Relaxed structures: CuZn(110) on TaN-ended Ta2N(10−11) (ε-Fe2N structure)

The metal film is strained to fit the substrate, and the learned potential PET-MAD placed it. DFT then relaxed the substrate's upper half and the film's two nearest planes, with the rest of the film rigid.

The strained film alone (24 Cu and 24 Zn atoms), relaxed in r2SCAN+rVV10:
48
Lattice="1.9307 4.9132 0 -12.5026 4.9132 0 0 0 28.4735" pbc="T T F"
Zn -1.802 2.315 16.309
Zn 0.75 2.667 16.341
Zn -4.382 1.914 16.44
Cu -0.84 4.784 16.534
Zn -10.229 5.358 16.499
Cu -0.249 0.181 16.569
Cu -3.389 4.367 16.584
Zn -7.645 5.846 16.579
Zn -5.031 6.33 16.561
Cu -8.605 3.396 16.741
Cu -6.002 3.898 16.7
Cu -9.257 7.87 16.693
Cu -2.934 1.389 18.581
Zn -0.512 1.583 18.619
Zn -1.922 3.884 18.604
Cu 0.52 4.09 18.576
Zn -4.452 3.508 18.715
Cu -6.095 5.482 18.743
Cu -3.478 5.95 18.721
Zn -10.5 6.894 18.718
Cu -9.516 9.374 18.705
Zn -7.09 3.032 18.77
Cu -8.824 4.952 18.761
Zn -7.857 7.391 18.771
Zn -3.94 1.916 20.833
Zn -1.212 2.735 20.833
Cu -5.702 3.554 20.833
Zn -10.191 4.373 20.833
Cu -2.974 4.373 20.833
Zn -7.464 5.192 20.833
Cu -0.247 5.192 20.833
Cu -11.953 6.01 20.833
Zn -4.736 6.011 20.833
Cu -9.226 6.829 20.833
Cu -6.498 7.648 20.833
Zn -10.988 8.467 20.833
Zn -0.814 0.688 22.888
Cu -2.576 2.326 22.888
Zn -7.065 3.144 22.888
Cu 0.151 3.144 22.888
Zn -4.338 3.963 22.888
Cu -8.827 4.782 22.888
Zn -1.611 4.782 22.888
Cu -6.1 5.601 22.888
Zn -10.589 6.42 22.888
Cu -3.373 6.42 22.888
Zn -7.862 7.239 22.888
Cu -9.624 8.877 22.888

The substrate's slab alone (18 N and 36 Ta atoms), relaxed in r2SCAN+rVV10:
54
Lattice="1.9307 4.9132 0 -12.5026 4.9132 0 0 0 28.4735" pbc="T T F"
Ta -0.209 1.63 5.5
Ta -5.495 6.543 5.5
Ta -2.83 2.124 5.998
Ta -8.116 7.037 5.998
Ta -5.138 3.947 6.497
Ta -10.424 8.86 6.497
N -10.296 4.065 6.634
N -3.08 4.065 6.634
Ta -8.202 4.128 6.986
Ta -0.985 4.128 6.986
N -6.705 2.659 7.172
N 0.511 2.659 7.172
Ta -10.539 6.01 7.468
Ta -3.323 6.01 7.468
N -8.396 6.125 7.834
N -1.179 6.125 7.834
Ta -0.962 1.324 8.128
Ta -6.248 6.237 8.128
Ta -3.303 3.172 8.697
Ta -8.588 8.086 8.697
Ta -6.253 3.393 9.16
Ta 0.963 3.393 9.16
Ta -8.595 5.267 9.782
Ta -1.378 5.267 9.782
N -1.171 0.46 10.05
N -6.457 5.373 10.05
Ta -11.521 5.484 10.294
Ta -4.304 5.484 10.294
N -10.052 3.951 10.628
N -2.835 3.951 10.628
Ta -1.385 2.418 10.946
Ta -6.67 7.331 10.946
N 0.745 2.496 11.16
N -4.541 7.409 11.16
Ta -4.337 2.642 11.402
Ta -9.623 7.555 11.402
Ta -6.62 4.455 11.96
Ta 0.597 4.455 11.96
Ta -9.734 4.741 12.601
Ta -2.517 4.741 12.601
Ta 0.536 1.647 13.154
Ta -4.749 6.56 13.154
N -9.833 6.674 13.43
N -2.616 6.674 13.43
Ta -2.412 1.762 13.544
Ta -7.698 6.675 13.544
N -6.145 5.206 14.004
N 1.072 5.206 14.004
Ta -4.651 3.685 14.09
Ta -9.937 8.598 14.09
Ta -7.774 3.898 14.406
Ta -0.558 3.898 14.406
N -2.6 3.581 14.55
N -7.886 8.494 14.55

The strained film alone (24 Cu and 24 Zn atoms), relaxed in r2SCAN+rVV10:
48
Lattice="1.9307 4.9132 0 -12.5026 4.9132 0 0 0 28.4735" pbc="T T F"
Zn -1.888 1.916 16.442
Zn 0.839 2.735 16.442
Zn -8.14 4.373 16.442
Zn -5.412 5.192 16.442
Zn -2.685 6.011 16.442
Zn -8.936 8.467 16.442
Cu -0.126 0.278 16.628
Cu -6.377 2.735 16.628
Cu -3.65 3.554 16.628
Cu -0.922 4.373 16.628
Cu -9.901 6.01 16.628
Cu -7.173 6.829 16.628
Cu -3.252 1.51 18.631
Cu -0.525 2.328 18.631
Cu -9.504 3.966 18.631
Cu -6.776 4.785 18.631
Cu -4.049 5.604 18.631
Cu -10.3 8.06 18.631
Zn -5.015 3.147 18.676
Zn -2.288 3.966 18.676
Zn 0.439 4.785 18.676
Zn -11.267 5.604 18.676
Zn -8.539 6.423 18.676
Zn -5.812 7.242 18.676
Cu -0.128 0.282 20.738
Zn -1.89 1.92 20.738
Cu -6.379 2.739 20.738
Zn 0.838 2.739 20.738
Cu -3.651 3.558 20.738
Zn -8.141 4.377 20.738
Cu -0.924 4.377 20.738
Zn -5.413 5.196 20.738
Cu -9.903 6.015 20.738
Zn -2.686 6.015 20.738
Cu -7.175 6.833 20.738
Zn -8.938 8.471 20.738
Cu -3.253 1.511 22.793
Cu -0.526 2.33 22.793
Zn -5.015 3.148 22.793
Cu -9.505 3.967 22.793
Zn -2.288 3.967 22.793
Cu -6.777 4.786 22.793
Zn 0.439 4.786 22.793
Zn -11.267 5.605 22.793
Cu -4.05 5.605 22.793
Zn -8.539 6.424 22.793
Zn -5.812 7.243 22.793
Cu -10.301 8.062 22.793
